Relaxed structures from a DFT study of B on C's site at the coherent twin boundary on (111) in C (Fd-3m)

They can include metastable forms and reference structures, such as a clean host or a free molecule. Learned potentials proposed many of the starting structures, and made any amorphous part.

A guest at one site (BC431, charge -1), relaxed in r2SCAN:
432
Lattice="7.5515 -4.3599 0 0 8.7197 0 0 0 37.0507" pbc="T T T"
C 3.774 -2.179 1.509
C 6.293 -2.18 1.511
C 0 0 1.513
C 2.517 0 1.511
C 5.035 0 1.511
C 1.259 2.179 1.511
C 3.778 2.18 1.509
C 6.294 2.179 1.511
C 0 4.358 1.509
C 2.517 4.36 1.511
C 5.035 4.36 1.511
C 1.258 6.539 1.511
C 5.031 -2.905 2.021
C 1.259 -0.727 2.027
C 3.775 -0.726 2.025
C 6.293 -0.728 2.025
C 0 1.453 2.027
C 2.521 1.455 2.022
C 5.035 1.453 2.025
C 1.259 3.632 2.025
C 3.777 3.633 2.025
C 6.293 3.633 2.027
C 0 5.809 2.021
C 2.517 5.813 2.025
C 5.032 -2.905 3.559
C 1.258 -0.726 3.57
C 3.775 -0.726 3.567
C 6.293 -0.728 3.567
C 0 1.452 3.57
C 2.52 1.455 3.559
C 5.036 1.453 3.567
C 1.259 3.632 3.567
C 3.777 3.634 3.567
C 6.294 3.633 3.57
C 0 5.809 3.559
C 2.516 5.813 3.567
C 6.283 -3.627 4.08
C 2.516 -1.453 4.081
C 5.033 -1.453 4.079
C 1.269 0.732 4.08
C 3.778 0.728 4.079
C 6.293 0.724 4.079
C 0 2.905 4.081
C 2.519 2.907 4.079
C 5.036 2.907 4.081
C 1.259 5.084 4.079
C 3.774 5.088 4.079
C 0 7.254 4.08
C 6.263 -3.616 5.61
C 2.514 -1.452 5.623
C 5.031 -1.447 5.624
C 1.289 0.744 5.61
C 3.783 0.726 5.624
C 6.29 0.72 5.624
C 0 2.903 5.624
C 2.521 2.913 5.624
C 5.038 2.908 5.624
C 1.263 5.08 5.624
C 3.769 5.086 5.624
C 0 7.231 5.61
C 3.773 -2.178 6.134
C 6.283 -2.179 6.13
B 0 0 6.134
C 2.524 0.008 6.13
C 5.035 0 6.133
C 1.269 2.181 6.13
C 3.779 2.182 6.134
C 6.297 2.17 6.13
C 0 4.356 6.134
C 2.517 4.36 6.133
C 5.028 4.368 6.13
C 1.255 6.53 6.13
C 3.775 -2.179 7.677
C 6.294 -2.183 7.676
C 0 0 7.712
C 2.515 0 7.676
C 5.035 0 7.677
C 1.258 2.177 7.676
C 3.777 2.18 7.677
C 6.295 2.181 7.676
C 0 4.358 7.677
C 2.517 4.36 7.677
C 5.037 4.36 7.676
C 1.257 6.541 7.676
C 5.035 -2.907 8.193
C 1.255 -0.725 8.204
C 3.774 -0.725 8.193
C 6.293 -0.729 8.193
C 0 1.448 8.204
C 2.517 1.453 8.193
C 5.037 1.454 8.193
C 1.259 3.631 8.193
C 3.778 3.634 8.193
C 6.297 3.635 8.204
C 0 5.813 8.193
C 2.515 5.813 8.193
C 5.035 -2.907 9.761
C 1.264 -0.73 9.767
C 3.776 -0.727 9.76
C 6.293 -0.727 9.76
C 0 1.458 9.767
C 2.517 1.453 9.761
C 5.035 1.453 9.76
C 1.259 3.633 9.76
C 3.776 3.633 9.76
C 6.289 3.63 9.767
C 0 5.814 9.761
C 2.518 5.813 9.76
C 3.777 -2.181 10.277
C 6.293 -2.179 10.281
C 0 0 10.282
C 2.518 -0.001 10.281
C 5.035 0 10.277
C 1.259 2.181 10.281
C 3.776 2.179 10.277
C 6.292 2.179 10.281
C 0 4.36 10.277
C 2.517 4.36 10.277
C 5.034 4.359 10.281
C 1.26 6.539 10.281
C 3.776 -2.18 11.818
C 6.292 -2.179 11.82
C 0 0 11.819
C 2.519 0 11.82
C 5.035 0 11.818
C 1.26 2.18 11.82
C 3.776 2.18 11.818
C 6.293 2.178 11.82
C 0 4.359 11.818
C 2.517 4.36 11.818
C 5.033 4.36 11.82
C 1.259 6.538 11.82
C 6.293 -3.633 12.333
C 2.518 -1.454 12.333
C 5.034 -1.453 12.333
C 1.259 0.727 12.333
C 3.776 0.727 12.333
C 6.293 0.726 12.333
C 0 2.907 12.333
C 2.518 2.907 12.333
C 5.034 2.906 12.333
C 1.259 5.086 12.333
C 3.776 5.086 12.333
C 0 7.266 12.333
C 6.293 -3.633 13.874
C 2.518 -1.454 13.874
C 5.034 -1.453 13.874
C 1.259 0.726 13.874
C 3.776 0.727 13.874
C 6.293 0.726 13.874
C 0 2.906 13.874
C 2.518 2.906 13.874
C 5.035 2.906 13.874
C 1.259 5.086 13.874
C 3.776 5.086 13.874
C 0 7.266 13.874
C 5.034 -2.907 14.388
C 1.259 -0.727 14.388
C 3.776 -0.727 14.388
C 6.293 -0.727 14.388
C 0 1.453 14.388
C 2.518 1.453 14.388
C 5.035 1.453 14.388
C 1.259 3.633 14.388
C 3.776 3.633 14.388
C 6.293 3.633 14.388
C 0 5.813 14.388
C 2.517 5.813 14.388
C 5.035 -2.907 15.929
C 1.259 -0.727 15.929
C 3.776 -0.727 15.929
C 6.293 -0.727 15.929
C 0 1.453 15.929
C 2.518 1.453 15.929
C 5.035 1.453 15.929
C 1.259 3.633 15.929
C 3.776 3.633 15.929
C 6.293 3.633 15.929
C 0 5.813 15.929
C 2.517 5.813 15.929
C 3.776 -2.18 16.443
C 6.293 -2.18 16.443
C 0 0 16.443
C 2.517 0 16.443
C 5.035 0 16.443
C 1.259 2.18 16.443
C 3.776 2.18 16.443
C 6.293 2.18 16.443
C 0 4.359 16.443
C 2.517 4.36 16.443
C 5.035 4.36 16.443
C 1.259 6.539 16.443
C 3.776 -2.18 17.984
C 6.293 -2.18 17.984
C 0 0 17.984
C 2.517 0 17.984
C 5.035 0 17.984
C 1.259 2.18 17.984
C 3.776 2.18 17.984
C 6.293 2.18 17.984
C 0 4.36 17.984
C 2.517 4.36 17.984
C 5.035 4.36 17.984
C 1.259 6.539 17.984
C 6.293 -3.634 18.498
C 2.517 -1.454 18.498
C 5.035 -1.454 18.498
C 1.259 0.726 18.498
C 3.776 0.726 18.498
C 6.293 0.726 18.498
C 0 2.906 18.498
C 2.517 2.906 18.498
C 5.035 2.906 18.498
C 1.259 5.086 18.498
C 3.776 5.086 18.498
C 0 7.266 18.498
C 6.293 -3.634 20.039
C 2.517 -1.454 20.039
C 5.035 -1.454 20.039
C 1.259 0.726 20.039
C 3.776 0.726 20.039
C 6.293 0.726 20.039
C 0 2.906 20.039
C 2.517 2.906 20.039
C 5.035 2.906 20.039
C 1.259 5.086 20.039
C 3.776 5.086 20.039
C 0 7.266 20.039
C 5.035 -2.907 20.553
C 1.259 -0.727 20.553
C 3.776 -0.727 20.553
C 6.293 -0.727 20.553
C 0 1.453 20.553
C 2.517 1.453 20.553
C 5.035 1.453 20.553
C 1.259 3.633 20.553
C 3.776 3.633 20.553
C 6.293 3.633 20.553
C 0 5.813 20.553
C 2.517 5.813 20.553
C 5.035 -2.907 22.094
C 1.259 -0.727 22.094
C 3.776 -0.727 22.094
C 6.293 -0.727 22.094
C 0 1.453 22.094
C 2.517 1.453 22.094
C 5.035 1.453 22.094
C 1.259 3.633 22.094
C 3.776 3.633 22.094
C 6.293 3.633 22.094
C 0 5.813 22.094
C 2.517 5.813 22.094
C 3.776 -2.18 22.608
C 6.293 -2.18 22.608
C 0 0 22.608
C 2.517 0 22.608
C 5.035 0 22.608
C 1.259 2.18 22.608
C 3.776 2.18 22.608
C 6.293 2.18 22.608
C 0 4.36 22.608
C 2.517 4.36 22.608
C 5.035 4.36 22.608
C 1.259 6.539 22.608
C 3.776 -2.18 24.148
C 6.293 -2.18 24.148
C 0 0 24.148
C 2.517 0 24.148
C 5.035 0 24.148
C 1.259 2.18 24.148
C 3.776 2.18 24.148
C 6.293 2.18 24.148
C 0 4.36 24.148
C 2.517 4.36 24.148
C 5.035 4.36 24.148
C 1.259 6.539 24.148
C 6.293 -3.634 24.662
C 2.517 -1.454 24.662
C 5.035 -1.454 24.662
C 1.259 0.726 24.662
C 3.776 0.726 24.662
C 6.293 0.726 24.662
C 0 2.906 24.662
C 2.517 2.906 24.662
C 5.035 2.906 24.662
C 1.259 5.086 24.662
C 3.776 5.086 24.662
C 0 7.266 24.662
C 6.293 -3.634 26.202
C 2.517 -1.454 26.202
C 5.035 -1.454 26.202
C 1.259 0.726 26.202
C 3.776 0.726 26.202
C 6.293 0.726 26.202
C 0 2.906 26.202
C 2.517 2.906 26.202
C 5.035 2.906 26.202
C 1.259 5.086 26.202
C 3.776 5.086 26.202
C 0 7.266 26.202
C 5.035 -2.907 26.719
C 1.259 -0.727 26.719
C 3.776 -0.727 26.719
C 6.293 -0.727 26.719
C 0 1.453 26.719
C 2.517 1.453 26.719
C 5.035 1.453 26.719
C 1.259 3.633 26.719
C 3.776 3.633 26.719
C 6.293 3.633 26.719
C 0 5.813 26.719
C 2.517 5.813 26.719
C 5.035 -2.907 28.284
C 1.259 -0.727 28.284
C 3.776 -0.727 28.284
C 6.293 -0.727 28.284
C 0 1.453 28.284
C 2.517 1.453 28.284
C 5.035 1.453 28.284
C 1.259 3.633 28.284
C 3.776 3.633 28.284
C 6.293 3.633 28.284
C 0 5.813 28.284
C 2.517 5.813 28.284
C 6.293 -3.634 28.802
C 2.517 -1.454 28.802
C 5.035 -1.454 28.802
C 1.259 0.726 28.802
C 3.776 0.726 28.802
C 6.293 0.726 28.802
C 0 2.906 28.802
C 2.517 2.906 28.802
C 5.035 2.906 28.802
C 1.259 5.086 28.802
C 3.776 5.086 28.802
C 0 7.266 28.802
C 6.293 -3.634 30.341
C 2.517 -1.454 30.341
C 5.035 -1.454 30.341
C 1.259 0.726 30.341
C 3.776 0.726 30.341
C 6.293 0.726 30.341
C 0 2.906 30.341
C 2.517 2.906 30.341
C 5.035 2.906 30.341
C 1.259 5.086 30.341
C 3.776 5.086 30.341
C 0 7.266 30.341
C 3.776 -2.18 30.856
C 6.293 -2.18 30.856
C 0 0 30.855
C 2.517 0 30.856
C 5.035 0 30.856
C 1.259 2.18 30.856
C 3.776 2.18 30.856
C 6.293 2.18 30.856
C 0 4.36 30.856
C 2.517 4.36 30.856
C 5.035 4.36 30.856
C 1.259 6.539 30.856
C 3.776 -2.18 32.396
C 6.293 -2.18 32.396
C 0 0 32.396
C 2.517 0 32.396
C 5.035 0 32.396
C 1.259 2.18 32.396
C 3.776 2.18 32.396
C 6.293 2.18 32.396
C 0 4.36 32.396
C 2.517 4.36 32.396
C 5.035 4.36 32.396
C 1.259 6.539 32.396
C 5.035 -2.907 32.91
C 1.259 -0.727 32.91
C 3.776 -0.727 32.91
C 6.293 -0.727 32.91
C 0 1.453 32.91
C 2.517 1.453 32.91
C 5.035 1.453 32.91
C 1.259 3.633 32.91
C 3.776 3.633 32.91
C 6.293 3.633 32.91
C 0 5.813 32.91
C 2.517 5.813 32.91
C 5.035 -2.907 34.451
C 1.259 -0.727 34.451
C 3.776 -0.727 34.451
C 6.293 -0.727 34.451
C 0 1.453 34.451
C 2.517 1.453 34.451
C 5.035 1.453 34.451
C 1.259 3.633 34.451
C 3.776 3.633 34.451
C 6.293 3.633 34.451
C 0 5.813 34.451
C 2.517 5.813 34.451
C 6.293 -3.634 34.965
C 2.517 -1.453 34.965
C 5.035 -1.454 34.965
C 1.259 0.726 34.965
C 3.776 0.726 34.965
C 6.293 0.726 34.965
C 0 2.906 34.965
C 2.517 2.906 34.965
C 5.035 2.906 34.965
C 1.259 5.086 34.965
C 3.776 5.086 34.965
C 0 7.266 34.965
C 6.293 -3.634 36.507
C 2.517 -1.453 36.506
C 5.034 -1.454 36.506
C 1.259 0.726 36.507
C 3.776 0.726 36.506
C 6.293 0.726 36.506
C 0 2.906 36.506
C 2.518 2.906 36.506
C 5.035 2.906 36.506
C 1.259 5.086 36.506
C 3.776 5.086 36.506
C 0 7.266 36.507
C 3.775 -2.18 37.019
C 6.293 -2.18 37.02
C 0 0 37.022
C 2.517 0 37.02
C 5.035 0 37.02
C 1.259 2.18 37.02
C 3.777 2.18 37.019
C 6.293 2.18 37.02
C 0 4.358 37.019
C 2.517 4.36 37.02
C 5.035 4.36 37.02
C 1.259 6.539 37.02

A guest at one site (BC431, charge -1), relaxed in r2SCAN:
432
Lattice="7.5515 -4.3599 0 0 8.7197 0 0 0 37.0507" pbc="T T T"
C 3.776 -2.18 1.512
C 6.291 -2.18 1.507
C 2.518 -0.001 1.51
C 5.034 0 1.512
C 1.259 2.18 1.51
C 3.778 2.18 1.507
C 6.293 2.179 1.512
C 0 4.359 1.512
C 2.517 4.359 1.512
C 5.035 4.359 1.512
C 1.259 6.537 1.507
C 0 8.719 1.51
C 5.034 -2.907 2.025
C 7.546 -2.904 2.02
C 3.776 -0.727 2.026
C 6.293 -0.727 2.025
C 2.523 1.456 2.02
C 5.035 1.453 2.025
C 1.259 3.633 2.026
C 3.776 3.633 2.025
C 6.293 3.633 2.026
C 0 5.812 2.025
C 2.517 5.812 2.025
C 1.259 7.986 2.02
C 5.036 -2.908 3.569
C 1.259 -0.723 3.557
C 3.776 -0.727 3.57
C 6.295 -0.728 3.569
C 0.003 1.451 3.557
C 2.514 1.451 3.557
C 5.033 1.452 3.569
C 1.259 3.632 3.57
C 3.774 3.632 3.569
C 6.293 3.633 3.57
C 0 5.815 3.569
C 2.518 5.815 3.569
C 1.259 0.726 4.043
C 6.295 -3.634 4.083
C 2.517 -1.452 4.083
C 5.036 -1.455 4.082
C 3.774 0.726 4.083
C 6.293 0.726 4.082
C 0.002 2.905 4.083
C 2.516 2.905 4.083
C 5.033 2.905 4.082
C 1.259 5.087 4.082
C 3.776 5.086 4.082
C 0.001 7.268 4.083
C 2.528 -1.455 5.63
C 5.038 -1.456 5.625
B 1.259 0.726 5.624
C 3.782 0.718 5.63
C 6.293 0.726 5.626
C 0.004 2.916 5.63
C 2.513 2.916 5.63
C 5.031 2.904 5.626
C 7.541 2.905 5.63
C 1.259 5.09 5.626
C 3.776 5.086 5.626
C 6.287 5.077 5.63
C 6.296 -2.182 6.136
C 2.548 -0.018 6.149
C 5.042 -0.001 6.135
C 7.548 0.006 6.135
C 1.259 2.214 6.149
C 3.773 2.178 6.136
C 6.289 2.173 6.135
C 7.521 4.342 6.149
C 2.521 4.366 6.135
C 5.027 4.359 6.135
C 1.259 6.543 6.136
C 3.78 6.533 6.135
C 3.778 -2.181 7.679
C 6.295 -2.181 7.678
C 2.528 -0.007 7.678
C 5.036 -0.002 7.679
C 1.259 2.191 7.678
C 3.775 2.179 7.678
C 6.291 2.179 7.679
C 0 4.361 7.679
C 2.517 4.361 7.679
C 5.033 4.358 7.679
C 7.541 4.353 7.678
C 1.259 6.541 7.678
C 1.259 -0.726 8.192
C 3.779 -0.729 8.203
C 6.294 -0.727 8.195
C 0.001 1.452 8.192
C 2.516 1.452 8.192
C 5.034 1.452 8.195
C 1.259 3.636 8.203
C 3.775 3.633 8.195
C 6.29 3.631 8.203
C -0.001 5.814 8.195
C 2.518 5.814 8.195
C 5.035 5.811 8.195
C 1.259 -0.727 9.759
C 3.779 -0.729 9.764
C 6.294 -0.727 9.762
C 0 1.453 9.759
C 2.518 1.453 9.759
C 5.034 1.452 9.762
C 1.259 3.637 9.764
C 3.775 3.633 9.762
C 6.29 3.631 9.764
C 0 5.814 9.761
C 2.518 5.814 9.762
C 5.035 5.812 9.762
C 3.777 -2.181 10.28
C 6.294 -2.181 10.278
C 0 -0.001 10.278
C 2.518 -0.001 10.278
C 5.036 -0.001 10.28
C 1.259 2.18 10.278
C 3.775 2.179 10.278
C 6.292 2.179 10.28
C 0 4.36 10.28
C 2.517 4.36 10.28
C 5.034 4.359 10.28
C 1.259 6.54 10.278
C 3.776 -2.181 11.819
C 6.293 -2.181 11.818
C 0 -0.001 11.818
C 2.517 -0.001 11.818
C 5.035 0 11.819
C 1.259 2.179 11.818
C 3.776 2.179 11.818
C 6.293 2.179 11.819
C 0 4.36 11.819
C 2.518 4.36 11.819
C 5.034 4.359 11.819
C 1.259 6.539 11.818
C 6.293 -3.634 12.332
C 2.517 -1.454 12.332
C 5.035 -1.454 12.333
C 1.259 0.726 12.332
C 3.776 0.726 12.332
C 6.293 0.726 12.334
C 0 2.906 12.332
C 2.517 2.906 12.332
C 5.034 2.906 12.333
C 1.259 5.086 12.333
C 3.776 5.086 12.334
C 0 7.266 12.332
C 6.293 -3.634 13.874
C 2.517 -1.454 13.874
C 5.035 -1.454 13.874
C 1.259 0.726 13.873
C 3.776 0.726 13.874
C 6.293 0.726 13.874
C 0 2.906 13.874
C 2.517 2.906 13.874
C 5.034 2.906 13.874
C 1.259 5.086 13.874
C 3.776 5.086 13.874
C 0 7.266 13.874
C 5.035 -2.907 14.388
C 1.259 -0.727 14.387
C 3.776 -0.727 14.388
C 6.293 -0.727 14.388
C 0 1.453 14.387
C 2.517 1.453 14.387
C 5.034 1.453 14.388
C 1.259 3.633 14.388
C 3.776 3.633 14.388
C 6.293 3.633 14.388
C 0 5.813 14.388
C 2.517 5.813 14.388
C 5.035 -2.907 15.929
C 1.259 -0.727 15.929
C 3.776 -0.727 15.929
C 6.293 -0.727 15.929
C 0 1.453 15.929
C 2.517 1.453 15.929
C 5.035 1.453 15.929
C 1.259 3.633 15.929
C 3.776 3.633 15.929
C 6.293 3.633 15.929
C 0 5.813 15.929
C 2.517 5.813 15.929
C 3.776 -2.18 16.443
C 6.293 -2.18 16.443
C 0 -0.001 16.443
C 2.517 -0.001 16.443
C 5.035 -0.001 16.443
C 1.259 2.179 16.443
C 3.776 2.179 16.443
C 6.293 2.179 16.443
C 0 4.359 16.443
C 2.517 4.359 16.443
C 5.035 4.359 16.443
C 1.259 6.539 16.443
C 3.776 -2.18 17.984
C 6.293 -2.18 17.984
C 0 -0.001 17.984
C 2.517 -0.001 17.984
C 5.035 -0.001 17.984
C 1.259 2.179 17.984
C 3.776 2.179 17.984
C 6.293 2.179 17.984
C 0 4.359 17.984
C 2.517 4.359 17.984
C 5.035 4.359 17.984
C 1.259 6.539 17.984
C 6.293 -3.634 18.498
C 2.517 -1.454 18.498
C 5.035 -1.454 18.498
C 1.259 0.726 18.497
C 3.776 0.726 18.498
C 6.293 0.726 18.498
C 0 2.906 18.498
C 2.517 2.906 18.498
C 5.035 2.906 18.498
C 1.259 5.086 18.498
C 3.776 5.086 18.498
C 0 7.266 18.498
C 6.293 -3.634 20.038
C 2.517 -1.454 20.038
C 5.035 -1.454 20.038
C 1.259 0.726 20.038
C 3.776 0.726 20.038
C 6.293 0.726 20.038
C 0 2.906 20.038
C 2.517 2.906 20.038
C 5.035 2.906 20.038
C 1.259 5.086 20.038
C 3.776 5.086 20.038
C 0 7.266 20.038
C 5.035 -2.907 20.552
C 1.259 -0.727 20.552
C 3.776 -0.727 20.552
C 6.293 -0.727 20.552
C 0 1.453 20.552
C 2.517 1.453 20.552
C 5.035 1.453 20.552
C 1.259 3.633 20.552
C 3.776 3.633 20.552
C 6.293 3.633 20.552
C 0 5.813 20.552
C 2.517 5.813 20.552
C 5.035 -2.907 22.093
C 1.259 -0.727 22.093
C 3.776 -0.727 22.093
C 6.293 -0.727 22.093
C 0 1.453 22.093
C 2.517 1.453 22.093
C 5.035 1.453 22.093
C 1.259 3.633 22.093
C 3.776 3.633 22.093
C 6.293 3.633 22.093
C 0 5.813 22.093
C 2.517 5.813 22.093
C 3.776 -2.18 22.607
C 6.293 -2.18 22.607
C 0 -0.001 22.607
C 2.517 -0.001 22.607
C 5.035 -0.001 22.607
C 1.259 2.179 22.607
C 3.776 2.179 22.607
C 6.293 2.179 22.607
C 0 4.359 22.607
C 2.517 4.359 22.607
C 5.035 4.359 22.607
C 1.259 6.539 22.607
C 3.776 -2.18 24.148
C 6.293 -2.18 24.148
C 0 -0.001 24.148
C 2.517 -0.001 24.148
C 5.035 -0.001 24.148
C 1.259 2.179 24.148
C 3.776 2.179 24.148
C 6.293 2.179 24.148
C 0 4.359 24.148
C 2.517 4.359 24.148
C 5.035 4.359 24.148
C 1.259 6.539 24.148
C 6.293 -3.634 24.662
C 2.517 -1.454 24.662
C 5.035 -1.454 24.662
C 1.259 0.726 24.662
C 3.776 0.726 24.662
C 6.293 0.726 24.662
C 0 2.906 24.662
C 2.517 2.906 24.662
C 5.035 2.906 24.662
C 1.259 5.086 24.662
C 3.776 5.086 24.662
C 0 7.266 24.662
C 6.293 -3.634 26.202
C 2.517 -1.454 26.202
C 5.035 -1.454 26.202
C 1.259 0.726 26.202
C 3.776 0.726 26.202
C 6.293 0.726 26.202
C 0 2.906 26.202
C 2.517 2.906 26.202
C 5.035 2.906 26.202
C 1.259 5.086 26.202
C 3.776 5.086 26.202
C 0 7.266 26.202
C 5.035 -2.907 26.719
C 1.259 -0.727 26.719
C 3.776 -0.727 26.719
C 6.293 -0.727 26.719
C 0 1.453 26.719
C 2.517 1.453 26.719
C 5.035 1.453 26.719
C 1.259 3.633 26.719
C 3.776 3.633 26.719
C 6.293 3.633 26.719
C 0 5.813 26.719
C 2.517 5.813 26.719
C 5.035 -2.907 28.284
C 1.259 -0.727 28.284
C 3.776 -0.727 28.284
C 6.293 -0.727 28.284
C 0 1.453 28.284
C 2.517 1.453 28.284
C 5.035 1.453 28.284
C 1.259 3.633 28.284
C 3.776 3.633 28.284
C 6.293 3.633 28.284
C 0 5.813 28.284
C 2.517 5.813 28.284
C 6.293 -3.634 28.802
C 2.517 -1.454 28.802
C 5.035 -1.454 28.802
C 1.259 0.726 28.801
C 3.776 0.726 28.802
C 6.293 0.726 28.802
C 0 2.906 28.802
C 2.517 2.906 28.802
C 5.035 2.906 28.802
C 1.259 5.086 28.802
C 3.776 5.086 28.802
C 0 7.266 28.802
C 6.293 -3.634 30.341
C 2.517 -1.454 30.341
C 5.035 -1.454 30.341
C 1.259 0.726 30.341
C 3.776 0.726 30.341
C 6.293 0.726 30.341
C 0 2.906 30.341
C 2.517 2.906 30.341
C 5.035 2.906 30.341
C 1.259 5.086 30.341
C 3.776 5.086 30.341
C 0 7.266 30.341
C 3.776 -2.18 30.855
C 6.293 -2.18 30.855
C 0 -0.001 30.855
C 2.517 -0.001 30.855
C 5.035 -0.001 30.855
C 1.259 2.179 30.855
C 3.776 2.179 30.855
C 6.293 2.179 30.855
C 0 4.359 30.855
C 2.517 4.359 30.855
C 5.035 4.359 30.855
C 1.259 6.539 30.855
C 3.776 -2.18 32.396
C 6.293 -2.18 32.396
C 0 -0.001 32.396
C 2.517 -0.001 32.396
C 5.035 0 32.396
C 1.259 2.179 32.396
C 3.776 2.179 32.396
C 6.293 2.179 32.396
C 0 4.359 32.396
C 2.517 4.359 32.396
C 5.035 4.359 32.396
C 1.259 6.539 32.396
C 5.034 -2.907 32.91
C 1.259 -0.727 32.91
C 3.776 -0.727 32.91
C 6.293 -0.727 32.91
C 0 1.453 32.91
C 2.517 1.453 32.91
C 5.035 1.453 32.91
C 1.259 3.633 32.91
C 3.776 3.633 32.91
C 6.293 3.633 32.91
C 0 5.813 32.91
C 2.517 5.813 32.91
C 5.034 -2.907 34.451
C 1.259 -0.727 34.451
C 3.776 -0.727 34.451
C 6.293 -0.727 34.451
C 0 1.453 34.451
C 2.517 1.453 34.451
C 5.035 1.453 34.451
C 1.259 3.632 34.451
C 3.776 3.633 34.451
C 6.293 3.633 34.451
C 0 5.812 34.451
C 2.517 5.812 34.451
C 6.293 -3.634 34.965
C 2.517 -1.454 34.965
C 5.034 -1.453 34.965
C 1.259 0.726 34.965
C 3.776 0.726 34.965
C 6.293 0.726 34.965
C 0 2.906 34.965
C 2.518 2.906 34.965
C 5.035 2.906 34.965
C 1.259 5.085 34.965
C 3.776 5.086 34.965
C 0 7.266 34.965
C 6.293 -3.634 36.506
C 2.517 -1.454 36.506
C 5.034 -1.453 36.505
C 1.259 0.726 36.507
C 3.776 0.726 36.506
C 6.293 0.726 36.507
C 0 2.906 36.506
C 2.518 2.906 36.506
C 5.035 2.906 36.505
C 1.259 5.085 36.505
C 3.776 5.086 36.507
C 0 7.265 36.506
C 3.776 -2.18 37.021
C 6.291 -2.179 37.018
C 2.518 -0.001 37.02
C 5.034 0 37.021
C 1.259 2.18 37.02
C 3.778 2.18 37.018
C 6.293 2.179 37.021
C 0 4.359 37.021
C 2.517 4.359 37.021
C 5.035 4.359 37.021
C 1.259 6.537 37.018
C 0 8.719 37.02
